Relaxed structures: Fm-3m DyH2(111) on P42/mnm Ti2N(210)

6 cells of DyH2(111) on 2 of Ti2N(210), with [1-21] along [001]; the film is strained by +0.6% and −4.5% in the plane and +0.8% along its normal. The learned potential PET-MAD placed the film on the substrate, for up to three pairs of terminations. DFT then relaxed up to 6 Å on each side of the interface, with the rest of the substrate held and the rest of the film rigid, and the same atoms of each slab alone.

The interface (24 Dy, 48 H, 24 N and 48 Ti atoms), relaxed in r2SCAN+rVV10:
144
Lattice="6.0471 0 0 0 11.031 0 0 0 38.4" pbc="T T F"
N 1.512 3.309 6.988
N 4.535 3.309 6.988
Ti 1.512 1.462 7.474
Ti 4.536 1.462 7.474
Ti 0.002 7.246 7.517
Ti 3.026 7.246 7.517
N 3.023 0.145 7.581
N 6.046 0.145 7.581
Ti 0 4.208 7.712
Ti 3.023 4.208 7.712
Ti 1.512 9.789 8.064
Ti 4.535 9.789 8.064
N 1.513 7.786 8.703
N 4.537 7.786 8.703
Ti 1.512 5.871 9.564
Ti 4.536 5.871 9.564
Ti 0 0.576 9.685
Ti 3.024 0.576 9.685
N 0 4.44 9.804
N 3.024 4.44 9.804
Ti 0 8.296 10.059
Ti 3.024 8.296 10.059
Ti 1.511 3.054 10.202
Ti 4.534 3.054 10.202
N 1.512 1.106 10.988
N 4.536 1.106 10.988
Ti 1.512 10.184 11.671
Ti 4.536 10.184 11.671
Ti 3.023 5.006 11.822
Ti 6.046 5.006 11.822
N 0 8.825 12.047
N 3.024 8.825 12.047
Ti 0 1.552 12.29
Ti 3.024 1.552 12.29
Ti 1.512 7.479 12.496
Ti 4.535 7.479 12.496
N 1.512 5.516 13.15
N 4.535 5.516 13.15
Ti 1.512 3.552 13.805
Ti 4.535 3.552 13.805
Ti 3.014 9.421 14.046
Ti 6.035 9.415 14.047
N 3.018 2.196 14.261
N 6.044 2.202 14.251
Ti 0.007 5.994 14.49
Ti 3.029 6.008 14.473
Ti 1.498 0.828 14.649
Ti 4.53 0.825 14.64
N 1.494 9.898 15.36
N 4.508 9.899 15.362
Ti 1.501 7.943 16.138
Ti 4.57 7.944 16.149
Ti 6.039 2.734 16.249
Ti 3.035 2.715 16.274
N 3.042 6.582 16.439
N 0.016 6.565 16.505
Ti 6.009 10.476 16.634
Ti 2.978 10.415 16.684
Ti 1.541 5.188 16.803
Ti 4.55 5.183 16.808
N 1.542 3.236 17.585
N 4.559 3.221 17.621
Ti 1.467 1.208 18.305
Ti 4.381 1.238 18.42
Ti 3.086 7.096 18.397
Ti 0.081 6.898 18.575
N 5.906 10.931 18.7
Ti 3.068 3.932 18.805
N 2.893 10.787 18.779
Ti 0.066 3.604 18.858
Ti 1.289 9.499 18.888
Ti 4.48 9.497 18.857
H 3.593 8.31 20.191
H 0.367 6.491 20.504
H 3.434 4.603 20.61
H 3.777 1.099 20.666
H 0.507 3.042 20.662
H 0.816 10 20.716
Dy 5.786 0.934 21.209
Dy 2.457 6.474 21.351
Dy 2.793 10.293 21.387
Dy 2.627 2.787 21.455
Dy 5.5 4.732 21.515
Dy 5.654 8.311 21.453
H 1.704 0.964 22.19
H 4.696 2.789 22.198
H 1.55 4.665 22.198
H 4.498 6.569 22.176
H 1.706 8.382 22.173
H 4.819 10.213 22.186
H 5.689 0.996 23.561
H 2.612 6.507 23.588
H 2.665 10.2 23.619
H 2.617 2.823 23.656
H 5.633 4.669 23.671
H 5.664 8.361 23.673
Dy 1.658 0.987 24.433
Dy 4.69 2.812 24.409
Dy 1.657 4.686 24.415
Dy 4.664 6.522 24.417
Dy 1.685 8.351 24.397
Dy 4.711 10.203 24.422
H 3.716 0.99 25.19
H 0.695 2.835 25.189
H 3.714 4.665 25.192
H 0.683 6.521 25.193
H 3.727 8.364 25.194
H 0.709 10.177 25.192
H 1.685 0.994 26.634
H 4.708 2.832 26.634
H 1.685 4.671 26.634
H 4.708 6.509 26.634
H 1.685 8.348 26.634
H 4.708 10.186 26.634
Dy 3.734 0.994 27.41
Dy 0.711 2.832 27.41
Dy 3.734 4.67 27.41
Dy 0.711 6.509 27.41
Dy 3.734 8.348 27.41
Dy 0.711 10.186 27.41
H 5.782 0.995 28.213
H 2.759 2.833 28.213
H 5.782 4.672 28.213
H 2.759 6.51 28.213
H 5.782 8.349 28.213
H 2.759 10.187 28.213
H 3.753 0.991 29.684
H 0.73 2.829 29.684
H 3.753 4.668 29.684
H 0.73 6.506 29.684
H 3.753 8.345 29.684
H 0.73 10.184 29.684
Dy 5.807 0.991 30.405
Dy 2.783 2.83 30.405
Dy 5.807 4.668 30.405
Dy 2.783 6.507 30.405
Dy 5.807 8.345 30.405
Dy 2.783 10.184 30.405
H 1.8 0.995 31.367
H 4.823 2.834 31.367
H 1.8 4.672 31.367
H 4.823 6.511 31.367
H 1.8 8.349 31.367
H 4.823 10.188 31.367

The strained slab of Fm-3m DyH2(111) alone (24 Dy and 48 H atoms), relaxed in r2SCAN+rVV10:
72
Lattice="6.0471 0 0 0 11.031 0 0 0 24" pbc="T T F"
H 3.56 0.964 6.608
H 0.537 2.802 6.608
H 3.56 4.64 6.608
H 0.537 6.479 6.608
H 3.56 8.318 6.608
H 0.537 10.156 6.608
Dy 5.605 0.963 7.581
Dy 2.582 2.802 7.581
Dy 5.606 4.64 7.581
Dy 2.582 6.479 7.581
Dy 5.605 8.317 7.581
Dy 2.582 10.156 7.581
H 1.615 0.963 8.253
H 4.639 2.802 8.253
H 1.615 4.64 8.253
H 4.639 6.479 8.253
H 1.615 8.317 8.253
H 4.639 10.156 8.253
H 5.629 0.961 9.726
H 2.605 2.8 9.726
H 5.629 4.638 9.726
H 2.605 6.477 9.726
H 5.629 8.315 9.726
H 2.605 10.154 9.726
Dy 1.639 0.961 10.51
Dy 4.662 2.799 10.51
Dy 1.639 4.638 10.51
Dy 4.662 6.476 10.51
Dy 1.639 8.315 10.51
Dy 4.662 10.153 10.51
H 3.692 0.961 11.297
H 0.669 2.799 11.297
H 3.692 4.638 11.297
H 0.669 6.476 11.297
H 3.692 8.315 11.297
H 0.669 10.153 11.297
H 1.654 0.958 12.732
H 4.677 2.796 12.732
H 1.654 4.635 12.732
H 4.677 6.473 12.732
H 1.654 8.312 12.732
H 4.677 10.15 12.732
Dy 3.704 0.958 13.507
Dy 0.68 2.796 13.507
Dy 3.704 4.635 13.507
Dy 0.68 6.473 13.507
Dy 3.704 8.312 13.507
Dy 0.68 10.15 13.507
H 5.751 0.959 14.311
H 2.728 2.797 14.311
H 5.751 4.636 14.311
H 2.728 6.474 14.311
H 5.751 8.313 14.311
H 2.728 10.151 14.311
H 3.722 0.955 15.782
H 0.699 2.793 15.782
H 3.722 4.632 15.782
H 0.699 6.47 15.782
H 3.722 8.309 15.782
H 0.699 10.148 15.782
Dy 5.776 0.955 16.502
Dy 2.752 2.794 16.502
Dy 5.776 4.632 16.502
Dy 2.752 6.471 16.502
Dy 5.776 8.309 16.502
Dy 2.752 10.148 16.502
H 1.769 0.959 17.465
H 4.792 2.798 17.465
H 1.769 4.636 17.465
H 4.792 6.475 17.465
H 1.769 8.313 17.465
H 4.792 10.152 17.465

The interface (24 Dy, 48 H, 24 N and 48 Ti atoms), relaxed in r2SCAN+rVV10:
144
Lattice="6.0471 0 0 0 11.031 0 0 0 38.4" pbc="T T F"
Ti 0.002 2.795 7.221
Ti 3.026 2.795 7.221
Ti 1.512 8.176 7.231
Ti 4.536 8.176 7.231
N 3.02 6.832 7.296
N 6.044 6.832 7.296
Ti 3.023 10.81 7.53
Ti 6.046 10.81 7.53
Ti 1.51 5.409 7.76
Ti 4.534 5.409 7.76
N 1.513 3.372 8.396
N 4.536 3.372 8.396
Ti 1.513 1.441 9.26
Ti 4.536 1.441 9.26
Ti 3.022 7.179 9.406
Ti 6.046 7.179 9.406
N 0 0.028 9.566
N 3.024 0.028 9.566
Ti -0.001 3.896 9.753
Ti 3.023 3.896 9.753
Ti 1.512 9.665 9.862
Ti 4.536 9.665 9.862
N 1.512 7.725 10.701
N 4.536 7.725 10.701
Ti 1.511 5.768 11.382
Ti 4.535 5.768 11.382
Ti 0 0.595 11.547
Ti 3.023 0.595 11.547
N 3.023 4.404 11.763
N 6.046 4.404 11.763
Ti 0 8.17 12.002
Ti 3.024 8.17 12.002
Ti 1.512 3.066 12.208
Ti 4.535 3.066 12.208
N 1.512 1.103 12.863
N 4.535 1.103 12.863
Ti 1.512 10.171 13.517
Ti 4.535 10.171 13.517
Ti 0 5.067 13.723
Ti 3.024 5.067 13.723
N 0.001 8.83 13.968
N 3.021 8.823 13.974
Ti 0 1.593 14.178
Ti 3.019 1.602 14.164
Ti 1.504 7.463 14.37
Ti 4.538 7.459 14.361
N 1.511 5.511 15.08
N 4.525 5.52 15.076
Ti 1.48 3.553 15.785
Ti 4.546 3.555 15.761
Ti 3.038 9.366 15.972
Ti 6.032 9.382 15.962
N 3.022 2.203 16.133
N 6.034 2.2 16.189
Ti 4.527 0.803 16.442
Ti 3.008 6.019 16.415
Ti 6.041 6.06 16.392
Ti 1.512 0.802 16.451
N 1.519 9.885 17.312
N 4.549 9.878 17.319
Ti 1.533 7.878 18.009
Ti 2.99 2.716 18.142
Ti 4.431 7.925 18.213
Ti 0.007 2.5 18.327
N 2.995 6.419 18.539
N 6.007 6.594 18.476
Ti 0.013 10.452 18.509
Ti 3.053 10.568 18.462
Ti 4.553 5.148 18.626
Ti 1.42 5.172 18.68
N 4.457 3.242 19.373
H 0.015 1.016 19.464
N 1.505 3.228 19.475
H 1.007 9.764 20.133
H 3.787 0.3 20.177
H 4.081 7.8 20.316
H 1.114 5.72 20.513
Dy 0.044 7.624 20.933
Dy 2.989 2.356 21.11
Dy 6.003 3.962 21.17
Dy 3.119 6.008 21.212
Dy 3.038 9.532 21.21
Dy 5.974 0.247 21.396
H 2.013 0.429 21.924
H 5.063 2.103 21.93
H 5.21 5.92 21.916
H 2.032 7.723 21.897
H 1.946 4.116 22
H 5.081 9.435 21.951
H 3.996 4.082 22.18
H 0.028 7.691 23.319
H 3.023 2.215 23.368
H 0.01 4.045 23.417
H 3.019 5.912 23.412
H 3.032 9.544 23.41
H 0.007 0.345 23.53
Dy 2.09 0.379 24.16
Dy 5.081 2.191 24.196
Dy 2.049 4.036 24.179
Dy 5.099 5.901 24.187
Dy 2.04 7.735 24.177
Dy 5.087 9.508 24.177
H 4.11 4.05 24.949
H 1.092 5.88 24.938
H 4.133 0.343 24.964
H 1.088 2.198 24.951
H 4.096 7.702 24.954
H 1.103 9.572 24.956
H 2.079 0.361 26.393
H 5.103 2.2 26.393
H 2.079 4.038 26.393
H 5.103 5.877 26.393
H 2.079 7.715 26.393
H 5.103 9.553 26.393
Dy 4.129 0.361 27.169
Dy 1.105 2.199 27.169
Dy 4.129 4.038 27.169
Dy 1.105 5.876 27.169
Dy 4.129 7.715 27.169
Dy 1.105 9.553 27.169
H 0.129 0.362 27.972
H 3.153 2.2 27.972
H 0.129 4.039 27.972
H 3.153 5.878 27.972
H 0.129 7.716 27.972
H 3.153 9.555 27.972
H 4.147 0.358 29.443
H 1.124 2.197 29.443
H 4.147 4.035 29.443
H 1.124 5.874 29.443
H 4.147 7.712 29.443
H 1.124 9.551 29.443
Dy 0.154 0.358 30.164
Dy 3.177 2.197 30.164
Dy 0.154 4.035 30.164
Dy 3.177 5.874 30.164
Dy 0.154 7.712 30.164
Dy 3.177 9.551 30.164
H 2.194 0.362 31.126
H 5.217 2.201 31.126
H 2.194 4.039 31.126
H 5.217 5.878 31.126
H 2.194 7.716 31.126
H 5.217 9.555 31.126
